Relaxed point defects in AgLiAl2Zn4O8 (P21)

Each is one defect in a periodic cell, named by the atoms that it adds and removes. Nearby atoms may have rearranged, and its site needn't be the most stable one. Unless it was free, the lattice is the bulk crystal's, which may come from another functional.

O in place of one Al atom (Ag8Al15Li8O65Zn32, charge -2, atomic moments summing to 0.9 μB), loosely relaxed in r2SCAN:
128
Lattice="0.0005 0 10.8721 0.0002 -10.3758 5.4361 13.1023 0 0.0463" pbc="T T T"
O 5.007 -0.566 0.766
O 11.442 -0.577 0.812
O 8.133 -0.878 1.004
O 1.756 -0.884 1.32
O 3.31 -3.205 1.794
O 6.56 -3.213 1.797
Zn 9.777 -0.125 1.8
Zn 13.084 -0.14 1.77
O 0.496 -3.345 1.941
O 9.328 -3.315 1.953
O 12.745 -0.787 3.636
O 3.736 -0.637 3.63
O 3.669 -5.849 3.67
O 6.467 -5.796 3.706
Zn 0.043 -2.695 3.727
Zn 9.733 -2.659 3.746
Zn 3.426 -2.586 3.676
Zn 6.584 -2.614 3.69
O 9.888 -0.702 3.721
O 6.529 -0.628 3.71
O 12.713 -6.072 3.751
O 9.842 -5.949 3.751
O 11.433 -3.556 4.175
Ag 1.646 -0.005 4.407
Al 11.306 -5.296 4.474
Ag 1.579 -5.22 4.483
O 4.983 -3.431 4.523
Al 11.362 -0.101 4.479
Li 8.177 -5.258 4.56
Al 5.038 -5.207 4.573
Li 8.204 -0.1 4.613
O 8.15 -8.447 4.739
O 1.72 -8.055 4.688
O 1.761 -2.907 4.719
O 8.136 -3.227 4.758
O 8.11 -6.039 6.241
O 4.972 -5.779 6.237
O 11.351 -5.509 6.222
O 5.028 -0.564 6.187
O 11.427 -0.401 6.21
Ag 11.496 -7.863 6.348
Li 4.98 -2.626 6.344
Al 1.79 -7.805 6.44
Li 5.003 -7.794 6.362
Al 8.144 -7.796 6.404
Al 8.104 -2.682 6.439
Ag 11.413 -2.693 6.48
Al 1.8 -2.586 6.455
O 8.192 -0.906 6.457
O 1.705 -6.074 6.743
O 1.737 -0.843 6.669
Zn 13.071 -5.232 7.094
Zn 3.429 -10.348 7.232
O 0.437 -8.604 7.234
O 9.496 -8.58 7.239
O 3.284 -8.38 7.208
O 6.673 -8.37 7.239
O 3.276 -3.203 7.208
O 6.617 -3.227 7.237
Zn 6.597 -10.338 7.28
Zn 6.655 -5.269 7.293
Zn 3.393 -5.196 7.26
O 0.432 -3.332 7.276
Zn 6.617 -0.036 7.269
O 9.421 -3.399 7.361
Zn 9.758 -5.391 7.481
O 8.728 -6.3 8.81
O 12.686 -6.083 8.829
O 3.722 -0.658 9.03
O 12.937 -0.612 8.968
Zn 0.075 -7.984 9.057
Zn 9.815 -7.813 9.109
Zn 3.458 -7.744 9.104
Zn 6.843 -7.635 9.117
O 11.21 -6.009 9.084
O 3.459 -5.763 9.148
O 6.243 -5.737 9.15
Zn 0.099 -2.599 9.068
Zn 3.363 -2.596 9.09
Zn 6.524 -2.64 9.115
Zn 9.621 -2.638 9.143
O 9.759 -0.605 9.101
O 6.507 -0.634 9.157
O 11.474 -8.751 9.668
O 11.416 -2.478 9.779
O 5.049 -8.563 9.902
Al 11.386 -0.44 9.863
Al 5.103 -10.331 9.958
Ag 1.273 -5.184 9.954
Al 4.864 -5.157 10.013
O 4.908 -3.382 9.989
Al 5.064 -0.005 9.964
Li 8.18 -0.05 10.044
O 1.746 -8.06 10.121
Li 7.979 -5.233 10.065
O 8.075 -3.232 10.203
O 1.736 -2.902 10.178
O 8.167 -8.567 10.257
Ag 11.384 -7.234 11.377
O 4.923 -5.789 11.662
Li 4.996 -7.815 11.752
Li 4.948 -2.582 11.79
Al 1.763 -7.768 11.871
Al 8.13 -7.848 11.851
O 8.089 -6.066 11.887
Ag 11.468 -2.931 11.906
Al 1.816 -2.619 11.926
Al 8.035 -2.641 11.864
O 11.438 -5.168 12.005
O 1.735 -6.034 12.163
Zn 0.006 -10.337 12.542
Zn 3.425 -10.37 12.63
O 0.312 -8.411 12.616
O 3.242 -8.402 12.628
Zn 9.773 -10.359 12.686
O 6.67 -8.42 12.702
O 9.568 -8.4 12.706
Zn 3.392 -5.175 12.722
Zn 6.509 -5.212 12.696
Zn 0.057 -5.287 12.804
Zn 9.66 -5.281 12.763
Zn 3.397 -7.808 14.522
Zn 9.81 -7.97 14.623
Zn 13.053 -8.031 14.582
Zn 6.624 -7.785 14.578
O 11.431 -8.941 15.145
Ag 1.718 -10.37 15.4
O 4.986 -8.61 15.365

Li in place of one O atom (Ag8Al16Li9O63Zn32, charge +1), relaxed in r2SCAN:
128
Lattice="0.0005 0 10.8721 0.0002 -10.3758 5.4361 13.1023 0 0.0463" pbc="T T T"
O 4.971 -0.642 0.748
O 11.393 -0.366 0.795
O 8.151 -0.864 1.01
O 1.661 -0.896 1.294
O 0.39 -3.374 1.806
O 3.247 -3.255 1.77
O 6.607 -3.233 1.793
Zn 3.381 -0.071 1.776
Zn 6.533 -0.067 1.832
Zn 9.737 -0.008 1.818
Zn 13.063 -0.015 1.792
O 9.423 -3.312 1.869
O 12.714 -5.999 3.556
O 3.666 -5.903 3.604
Zn 0.042 -2.669 3.584
O 3.678 -0.737 3.612
O 12.687 -0.745 3.62
O 9.827 -5.882 3.706
O 6.486 -5.844 3.694
Zn 3.373 -2.686 3.674
Zn 6.571 -2.658 3.695
Zn 9.714 -2.63 3.675
O 6.502 -0.662 3.722
O 9.859 -0.644 3.712
O 11.422 -3.605 4.183
Ag 1.598 -5.265 4.449
Al 11.343 -5.347 4.412
Al 5.026 -5.261 4.518
O 4.967 -3.486 4.504
Ag 1.635 -0.073 4.469
Al 5.031 -0.076 4.524
Li 8.144 -5.267 4.571
Li 8.167 -0.088 4.604
O 8.112 -8.437 4.714
O 1.715 -8.119 4.672
O 8.172 -3.245 4.739
O 1.664 -2.942 4.704
Ag 11.592 -2.286 5.894
O 4.98 -5.848 6.184
O 4.975 -0.665 6.191
O 11.393 -0.171 6.21
Li 4.935 -7.879 6.319
Ag 11.408 -7.164 6.345
Li 4.946 -2.687 6.335
Al 1.746 -7.843 6.419
Al 8.074 -7.848 6.374
O 8.101 -6.07 6.403
Al 8.16 -2.692 6.417
Al 1.683 -2.693 6.461
O 8.182 -0.917 6.463
O 1.73 -6.105 6.712
O 1.652 -0.958 6.752
Zn 13.084 -5.387 7.133
O 0.267 -8.455 7.174
O 3.208 -8.48 7.184
O 6.637 -8.448 7.218
O 9.524 -8.413 7.221
Zn 9.712 -5.374 7.208
Zn 3.411 -5.255 7.213
O 0.213 -3.38 7.25
O 3.179 -3.295 7.194
O 6.688 -3.264 7.229
Zn 0.001 -0.052 7.223
Zn 3.369 -0.079 7.191
Zn 6.551 -0.076 7.245
Zn 6.526 -5.252 7.265
O 9.597 -3.341 7.282
Zn 9.709 -0.032 7.298
Li 11.426 -3.622 7.742
Zn 0.03 -7.833 9.045
O 3.694 -5.926 9.041
O 12.712 -5.9 9.037
O 3.687 -0.726 9.029
Zn 3.376 -7.874 9.066
Zn 6.558 -7.842 9.103
Zn 9.696 -7.807 9.106
O 6.5 -5.846 9.149
O 9.841 -5.826 9.149
Zn 3.397 -2.671 9.064
Zn 6.549 -2.639 9.103
O 12.678 -0.753 9.067
O 6.498 -0.653 9.142
Zn 0.084 -2.632 9.184
Zn 9.653 -2.593 9.204
O 9.852 -0.644 9.177
O 11.412 -8.609 9.588
O 11.408 -3.493 9.567
Ag 1.642 -5.251 9.842
Al 11.329 -10.328 9.861
O 4.961 -8.679 9.908
Al 11.331 -5.24 9.906
O 4.965 -3.485 9.914
Ag 1.65 -0.052 9.892
Al 11.332 -0.022 9.943
Al 5.035 -5.26 9.961
Li 8.149 -5.255 10.033
Al 5.031 -0.06 9.95
Li 8.143 -0.062 10.043
O 1.683 -8.128 10.102
O 1.736 -2.916 10.142
O 8.147 -8.426 10.152
O 8.116 -3.229 10.184
O 4.973 -5.836 11.627
O 11.39 -5.473 11.644
Li 4.938 -7.872 11.747
Al 8.07 -7.835 11.82
Li 4.938 -2.669 11.768
Al 1.767 -7.835 11.851
Ag 11.473 -7.797 11.882
O 8.129 -6.063 11.855
Al 1.775 -2.631 11.89
Al 8.064 -2.635 11.852
Ag 11.463 -2.644 11.885
O 1.713 -6.097 12.107
O 3.24 -8.478 12.597
O 6.613 -8.453 12.623
Zn 0.007 -5.297 12.585
Zn 3.389 -5.232 12.642
O 0.393 -8.528 12.703
O 9.427 -8.472 12.742
Zn 9.707 -5.265 12.697
Zn 6.533 -5.231 12.685
Zn 0.025 -7.911 14.539
Zn 3.384 -7.859 14.484
Zn 6.554 -7.84 14.508
Zn 9.708 -7.86 14.586
O 11.411 -8.649 15.183
O 4.961 -8.664 15.343

Li in place of one O atom (Ag8Al16Li9O63Zn32, charge +3), loosely relaxed in r2SCAN:
128
Lattice="0.0005 0 10.8721 0.0002 -10.3758 5.4361 13.1023 0 0.0463" pbc="T T T"
O 4.94 -0.54 0.692
O 11.399 -0.311 0.82
O 8.143 -0.853 0.989
O 1.694 -0.898 1.229
O 3.255 -3.248 1.73
Zn 6.519 -0.111 1.729
Zn 3.342 -0.02 1.748
O 6.571 -3.156 1.783
Zn 13.092 -0.086 1.825
O 0.396 -3.349 1.852
O 9.382 -3.316 1.906
Zn 9.735 -0.06 1.862
Zn 3.359 -2.668 3.637
O 3.685 -0.722 3.558
O 12.712 -5.951 3.662
O 3.631 -5.905 3.671
O 6.494 -5.785 3.711
Zn 0.009 -2.671 3.669
Zn 6.574 -2.6 3.68
Zn 9.745 -2.64 3.723
O 9.884 -0.674 3.738
O 12.742 -0.75 3.654
O 6.517 -0.502 3.697
O 9.857 -5.84 3.769
O 11.419 -3.501 4.235
Ag 1.649 -0.017 4.44
Al 5.005 -5.23 4.49
Li 8.215 -5.217 4.528
Al 11.35 -5.236 4.509
O 4.971 -3.452 4.496
Al 4.982 -0.071 4.524
Al 11.365 -0.042 4.484
Ag 1.563 -5.218 4.558
O 1.734 -8.046 4.729
O 1.711 -2.918 4.685
Li 8.294 -0.133 4.665
O 8.083 -8.372 4.761
O 8.113 -3.183 4.766
Li 4.904 -8.159 6.019
O 5 -5.837 6.185
O 4.964 -0.615 6.184
O 11.394 -0.3 6.235
O 11.412 -5.539 6.255
Li 4.908 -2.573 6.319
Al 8.034 -7.8 6.422
Al 1.744 -2.601 6.422
Al 8.112 -2.555 6.421
Ag 11.46 -7.86 6.534
Al 1.806 -7.796 6.476
O 8.14 -6.024 6.498
Ag 11.469 -2.612 6.477
O 8.167 -0.804 6.46
O 1.674 -0.867 6.687
O 1.726 -6.077 6.842
Zn 6.62 -4.963 6.781
O 3.351 -8.376 7.195
O 6.501 -8.334 7.219
Zn 3.36 -5.129 7.169
O 3.251 -3.208 7.166
O 6.6 -3.138 7.209
Zn 6.543 0 7.24
O 0.463 -8.554 7.306
Zn 9.777 -5.212 7.307
Zn 13.084 -5.242 7.267
O 0.409 -3.335 7.29
O 9.403 -3.285 7.346
Zn 13.07 -0.063 7.263
Zn 9.759 -0.005 7.32
O 9.325 -8.497 7.37
Li 5.072 -7.04 7.728
O 4.069 -6.009 8.885
Zn 3.299 -2.546 9.021
O 3.639 -0.656 8.989
Zn 6.745 -8.54 9.133
Zn 9.799 -7.786 9.141
Zn 13.091 -7.821 9.115
O 12.779 -5.889 9.119
Zn 0 -2.653 9.098
Zn 6.576 -2.617 9.123
O 6.501 -0.651 9.116
O 12.704 -0.744 9.089
Zn 3.293 -7.941 9.151
O 9.9 -5.827 9.186
Zn 9.734 -2.592 9.164
O 9.849 -0.634 9.197
O 11.439 -8.681 9.637
O 11.409 -3.466 9.663
O 4.958 -8.66 9.891
Ag 1.742 -5.248 9.924
Al 11.386 -5.199 9.938
O 4.903 -3.374 9.922
Al 5.023 -0.052 9.863
Al 11.34 -0.031 9.945
Li 8.168 -0.033 10.021
O 1.67 -8.024 10.138
O 1.713 -2.999 10.121
O 8.246 -8.419 10.218
Li 8.466 -5.128 10.215
Al 4.537 -5.023 10.207
O 8.114 -3.238 10.181
O 4.917 -5.77 11.697
O 11.384 -5.497 11.679
Li 4.943 -7.819 11.751
Al 8.069 -2.625 11.847
Li 4.914 -2.549 11.792
Al 1.725 -7.796 11.895
Al 8.098 -7.794 11.867
Ag 11.475 -7.819 11.909
O 8.118 -6.017 11.866
Al 1.751 -2.639 11.87
Ag 11.448 -2.626 11.937
O 1.663 -6.05 12.123
Zn 3.351 -10.365 12.594
O 3.242 -8.399 12.567
O 6.605 -8.388 12.602
Zn 13.047 -5.254 12.728
Zn 6.546 -5.155 12.699
O 0.394 -8.523 12.761
O 9.423 -8.436 12.81
Zn 9.745 -5.258 12.763
Zn 3.275 -5.201 12.792
Zn 3.333 -7.859 14.46
Zn 6.59 -7.785 14.478
Zn 0.011 -7.869 14.59
Zn 9.727 -7.813 14.648
O 11.41 -8.667 15.138
O 4.971 -8.669 15.174
Ag 1.595 -10.365 15.311

Ag in place of one O atom (Ag9Al16Li8O63Zn32, charge +1), loosely relaxed in r2SCAN:
128
Lattice="0.0005 0 10.8721 0.0002 -10.3758 5.4361 13.1023 0 0.0463" pbc="T T T"
O 4.96 -0.633 0.74
O 11.389 -0.333 0.778
O 8.127 -0.852 0.984
O 1.646 -0.862 1.274
O 0.371 -3.353 1.822
O 3.22 -3.234 1.754
O 6.578 -3.221 1.754
Zn 3.375 -0.068 1.769
Zn 6.525 -0.045 1.812
Zn 9.721 -0.043 1.813
O 9.384 -3.284 1.854
O 12.623 -6.011 3.485
O 9.719 -5.872 3.624
Zn 6.535 -2.633 3.645
O 12.689 -0.754 3.611
O 3.656 -0.711 3.614
O 3.611 -5.86 3.684
O 6.463 -5.829 3.652
Zn 3.35 -2.661 3.657
Zn 13.089 -2.675 3.68
Zn 9.663 -2.62 3.676
O 9.839 -0.654 3.712
O 6.48 -0.643 3.699
Al 11.233 -5.301 4.245
O 11.366 -3.539 4.152
Ag 1.597 -0.026 4.428
Al 11.323 -0.017 4.437
Ag 1.422 -5.268 4.523
Al 5.032 -5.236 4.506
O 4.946 -3.463 4.483
Al 5.019 -0.051 4.513
Li 8.109 -5.259 4.57
Li 8.148 -0.072 4.582
O 8.09 -8.431 4.707
O 1.672 -8.07 4.69
O 8.099 -3.232 4.719
O 1.664 -2.944 4.7
O 5.084 -5.862 6.153
O 4.963 -0.633 6.179
O 11.395 -0.275 6.197
Li 4.946 -7.876 6.307
Ag 11.306 -7.355 6.291
Li 4.941 -2.631 6.302
Ag 11.15 -2.44 6.334
Al 1.76 -7.83 6.439
Al 8.064 -7.846 6.372
O 8.131 -6.073 6.404
Al 8.024 -2.659 6.388
Al 1.79 -2.641 6.436
O 8.132 -0.889 6.43
Ag 12.169 -4.919 6.496
O 1.904 -6.087 6.709
O 1.688 -0.915 6.707
Zn 13.049 -10.362 7.231
O 3.227 -8.481 7.185
O 9.467 -8.465 7.25
O 0.311 -8.428 7.243
O 6.615 -8.433 7.207
Zn 9.741 -5.327 7.226
Zn 3.606 -5.207 7.171
O 3.272 -3.264 7.181
O 6.562 -3.23 7.207
Zn 13.09 -0.087 7.222
Zn 3.383 -0.04 7.204
Zn 6.53 -0.041 7.242
Zn 6.595 -5.22 7.262
O 9.345 -3.373 7.321
Zn 9.69 -0.038 7.272
O 0.477 -3.406 7.368
Zn 0.941 -5.2 8.047
O 3.704 -5.901 9.019
O 3.665 -0.705 9.039
Zn 0.018 -7.883 9.118
Zn 3.383 -7.872 9.06
Zn 6.56 -7.828 9.086
Zn 9.71 -7.827 9.11
O 9.885 -5.858 9.148
O 6.502 -5.829 9.139
Zn 3.382 -2.64 9.073
Zn 6.542 -2.624 9.093
Zn 9.692 -2.636 9.134
O 9.839 -0.657 9.149
O 12.683 -0.704 9.056
O 6.477 -0.635 9.131
Zn 13.085 -2.589 9.195
O 12.849 -5.934 9.334
O 11.405 -8.662 9.623
O 11.408 -3.487 9.562
O 4.961 -8.653 9.91
Al 11.345 -5.211 9.904
O 4.949 -3.469 9.917
Ag 1.632 -0.015 9.877
Al 5.018 -0.04 9.948
Al 11.306 -0.017 9.917
Al 5.051 -5.238 9.961
Li 8.169 -5.246 9.995
Li 8.138 -0.065 10.022
O 8.13 -8.431 10.131
O 1.726 -8.07 10.144
O 1.685 -2.911 10.133
O 8.11 -3.219 10.153
Ag 1.994 -5.168 10.293
O 4.934 -5.816 11.626
O 11.333 -5.453 11.651
Li 4.925 -7.851 11.751
Al 8.048 -7.835 11.791
O 8.084 -6.063 11.796
Li 4.916 -2.649 11.752
Al 8.039 -2.62 11.813
Al 1.765 -7.843 11.903
Ag 11.466 -7.783 11.886
Al 1.737 -2.596 11.891
Ag 11.436 -2.628 11.865
O 1.693 -6.123 12.28
O 3.25 -8.452 12.639
O 6.595 -8.428 12.618
Zn 13.056 -5.263 12.598
Zn 9.636 -5.23 12.622
O 0.377 -8.561 12.698
O 9.407 -8.479 12.706
Zn 3.404 -5.207 12.735
Zn 6.526 -5.215 12.657
Zn 9.661 -7.855 14.548
Zn 3.358 -7.817 14.522
Zn 6.536 -7.824 14.505
Zn 13.094 -7.911 14.568
O 11.367 -8.649 15.128
O 4.943 -8.646 15.341

Ag in place of one O atom (Ag9Al16Li8O63Zn32, charge +3), loosely relaxed in r2SCAN:
128
Lattice="0.0005 0 10.8721 0.0002 -10.3758 5.4361 13.1023 0 0.0463" pbc="T T T"
O 4.963 -0.649 0.726
O 11.374 -0.226 0.783
O 8.119 -0.86 0.97
O 1.68 -0.891 1.217
O 3.223 -3.26 1.734
Zn 3.391 -0.062 1.743
O 0.349 -3.327 1.819
O 9.424 -3.28 1.841
O 6.596 -3.24 1.757
Zn 0.019 -0.089 1.767
Zn 6.505 -0.048 1.803
Zn 9.65 -0.075 1.851
O 12.691 -5.957 3.578
O 3.65 -5.887 3.621
O 9.768 -5.844 3.649
Zn 3.381 -2.659 3.619
Zn 0.04 -2.649 3.647
Zn 6.527 -2.631 3.638
O 12.702 -0.751 3.608
O 3.66 -0.709 3.586
O 6.483 -5.831 3.672
Zn 9.641 -2.598 3.673
O 6.481 -0.644 3.686
O 9.829 -0.647 3.717
Al 11.272 -5.177 4.123
O 11.381 -3.458 4.222
Ag 1.591 -5.214 4.478
Al 5.03 -5.239 4.486
O 4.949 -3.468 4.481
Al 5.018 -0.055 4.503
Al 11.326 -0.086 4.478
Li 8.107 -5.231 4.557
Li 8.122 -0.057 4.586
O 8.107 -8.399 4.71
O 1.668 -8.047 4.678
O 8.111 -3.228 4.713
O 1.691 -2.912 4.677
O 5.014 -5.871 6.135
O 4.965 -0.645 6.167
O 11.387 -0.536 6.202
Li 4.929 -7.885 6.293
Li 4.931 -2.632 6.3
Al 1.772 -7.813 6.42
Al 8.031 -7.822 6.366
O 8.087 -6.041 6.395
Al 1.79 -2.563 6.401
Al 8.02 -2.608 6.357
O 8.118 -0.854 6.409
Ag 11.425 -8.188 6.528
Ag 11.451 -2.897 6.527
O 1.809 -6.073 6.705
Ag 11.739 -5.577 6.732
O 1.694 -0.841 6.661
O 0.34 -8.465 7.249
O 3.219 -8.472 7.173
O 6.602 -8.428 7.201
Zn 3.535 -5.212 7.161
Zn 6.464 -5.214 7.244
O 3.217 -3.266 7.177
O 6.597 -3.238 7.203
Zn 9.72 -0.086 7.23
Zn 13.057 -0.099 7.195
Zn 3.402 -0.022 7.19
Zn 6.516 -0.035 7.243
O 9.42 -8.425 7.296
O 9.391 -3.252 7.313
O 0.404 -3.234 7.314
Zn 9.265 -5.148 7.552
Zn 0.839 -5.001 7.889
Zn 3.387 -7.865 9.047
O 3.7 -5.899 9
O 12.659 -5.934 9.01
O 3.671 -0.718 9.017
Zn 0.002 -7.883 9.15
Zn 6.532 -7.831 9.083
O 6.504 -5.823 9.119
Zn 3.382 -2.649 9.064
Zn 6.538 -2.616 9.093
O 12.695 -0.67 9.067
O 6.487 -0.638 9.126
O 9.836 -0.619 9.149
Zn 9.701 -7.86 9.198
O 9.828 -5.854 9.222
Zn 9.686 -2.56 9.196
Zn 13.092 -2.542 9.238
O 11.397 -3.46 9.581
O 11.405 -8.707 9.673
Ag 1.641 -10.37 9.835
O 4.946 -8.657 9.906
Al 5.042 -5.238 9.946
Al 11.324 -5.183 9.913
O 4.951 -3.47 9.899
Al 5.021 -0.054 9.938
Li 8.127 -0.038 10.008
O 8.101 -8.423 10.142
O 1.695 -8.011 10.119
Li 8.091 -5.254 10.099
O 8.119 -3.234 10.149
O 1.674 -2.977 10.115
Ag 1.88 -5.245 10.167
O 4.954 -5.828 11.603
O 11.395 -5.472 11.648
Li 4.922 -7.851 11.742
Li 4.926 -2.662 11.738
Al 8.034 -7.853 11.812
O 8.099 -6.079 11.846
Al 8.043 -2.632 11.814
Al 1.757 -7.845 11.887
Ag 11.442 -7.825 11.935
Al 1.75 -2.632 11.867
Ag 11.447 -2.57 11.871
O 1.689 -6.116 12.241
O 3.242 -8.442 12.616
O 6.58 -8.427 12.632
Zn 0.002 -5.25 12.574
Zn 9.653 -5.232 12.598
O 0.356 -8.557 12.675
O 9.41 -8.511 12.698
Zn 3.415 -5.224 12.678
Zn 6.51 -5.231 12.675
Zn 0.015 -7.891 14.496
Zn 3.371 -7.837 14.5
Zn 6.522 -7.824 14.511
Zn 9.651 -7.841 14.523
O 11.373 -8.611 15.078
Ag 1.669 -10.373 15.271
Al 11.306 -10.36 15.319
O 4.94 -8.66 15.341

Ag in place of one O atom (Ag9Al16Li8O63Zn32, charge +2, atomic moments summing to 0.8 μB), loosely relaxed in r2SCAN:
128
Lattice="0.0005 0 10.8721 0.0002 -10.3758 5.4361 13.1023 0 0.0463" pbc="T T T"
O 4.961 -0.647 0.727
O 11.372 -0.259 0.766
O 8.114 -0.865 0.972
O 1.678 -0.889 1.225
O 3.228 -3.254 1.738
Zn 3.386 -0.06 1.747
O 0.361 -3.332 1.818
O 9.408 -3.285 1.844
O 6.586 -3.236 1.759
Zn 9.667 -0.081 1.843
Zn 13.099 -0.083 1.798
Zn 6.509 -0.048 1.804
O 12.666 -5.967 3.556
O 3.635 -5.873 3.637
Zn 0.023 -2.663 3.647
Zn 3.372 -2.656 3.625
Zn 6.533 -2.63 3.641
O 12.698 -0.755 3.604
O 3.662 -0.706 3.59
O 6.475 -5.829 3.671
O 9.772 -5.847 3.654
Zn 9.658 -2.618 3.68
O 9.83 -0.658 3.716
O 6.48 -0.641 3.689
Al 11.273 -5.215 4.244
O 11.381 -3.477 4.178
Ag 1.532 -5.225 4.489
Al 5.027 -5.233 4.491
O 4.948 -3.462 4.478
Al 11.324 -0.078 4.469
Al 5.018 -0.049 4.505
Li 8.115 -5.242 4.564
Li 8.13 -0.056 4.582
O 8.104 -8.407 4.715
O 1.667 -8.056 4.686
O 8.106 -3.227 4.717
O 1.689 -2.911 4.681
O 5.021 -5.861 6.139
O 4.963 -0.633 6.17
O 11.385 -0.49 6.197
Li 4.927 -7.876 6.295
Li 4.933 -2.626 6.297
Al 1.77 -7.822 6.432
Al 8.027 -7.837 6.378
O 8.076 -6.058 6.401
Al 1.798 -2.561 6.405
Al 8.02 -2.61 6.365
O 8.114 -0.851 6.408
Ag 11.409 -8.134 6.464
Ag 11.458 -2.845 6.483
O 1.83 -6.081 6.712
Ag 11.787 -5.554 6.724
O 1.7 -0.836 6.657
O 3.233 -8.47 7.174
O 6.582 -8.431 7.201
Zn 3.543 -5.205 7.167
O 3.238 -3.255 7.17
O 6.582 -3.229 7.199
Zn 9.719 -0.082 7.232
Zn 13.058 -0.095 7.195
Zn 3.398 -0.011 7.194
Zn 6.519 -0.029 7.243
O 0.36 -8.489 7.266
O 9.39 -8.466 7.312
Zn 6.488 -5.21 7.251
O 9.373 -3.254 7.32
O 0.437 -3.234 7.334
Zn 9.362 -5.171 7.465
Zn 0.851 -5.005 7.886
Zn 3.383 -7.861 9.049
O 3.698 -5.894 9.007
O 12.685 -5.933 9.034
O 3.67 -0.712 9.019
Zn 0.001 -7.888 9.133
Zn 6.539 -7.829 9.083
O 6.499 -5.823 9.127
Zn 3.379 -2.645 9.061
Zn 6.54 -2.616 9.088
O 12.697 -0.687 9.058
O 6.483 -0.634 9.126
O 9.829 -0.636 9.143
Zn 9.701 -7.85 9.174
O 9.828 -5.853 9.204
Zn 9.684 -2.582 9.178
Zn 13.09 -2.56 9.232
O 11.396 -3.467 9.583
O 11.401 -8.702 9.663
Ag 1.626 -10.368 9.828
Ag 1.656 -0.002 9.842
O 4.947 -8.651 9.909
Al 11.321 -5.192 9.901
O 4.949 -3.465 9.9
Al 5.019 -0.049 9.939
Al 11.304 -0.008 9.875
Al 5.04 -5.234 9.952
Li 8.133 -0.045 10.01
O 8.103 -8.42 10.145
O 1.699 -8.014 10.124
Li 8.111 -5.254 10.078
O 1.683 -2.968 10.118
Ag 1.869 -5.242 10.173
O 8.109 -3.233 10.15
O 4.948 -5.819 11.612
O 11.386 -5.48 11.635
Li 4.922 -7.843 11.745
Li 4.924 -2.659 11.74
Al 8.039 -7.846 11.813
O 8.104 -6.072 11.844
Al 8.038 -2.636 11.814
Al 1.755 -7.837 11.891
Ag 11.441 -7.817 11.92
Al 1.752 -2.628 11.87
Ag 11.443 -2.592 11.881
O 1.681 -6.109 12.243
O 3.243 -8.43 12.624
O 6.58 -8.419 12.633
Zn 9.671 -5.236 12.624
Zn 13.075 -5.247 12.634
O 0.362 -8.558 12.679
O 9.404 -8.509 12.707
Zn 3.403 -5.22 12.688
Zn 6.519 -5.229 12.674
Zn 0.006 -7.885 14.499
Zn 3.361 -7.824 14.512
Zn 6.528 -7.822 14.516
Zn 9.658 -7.832 14.535
O 11.372 -8.644 15.041
O 4.937 -8.654 15.339
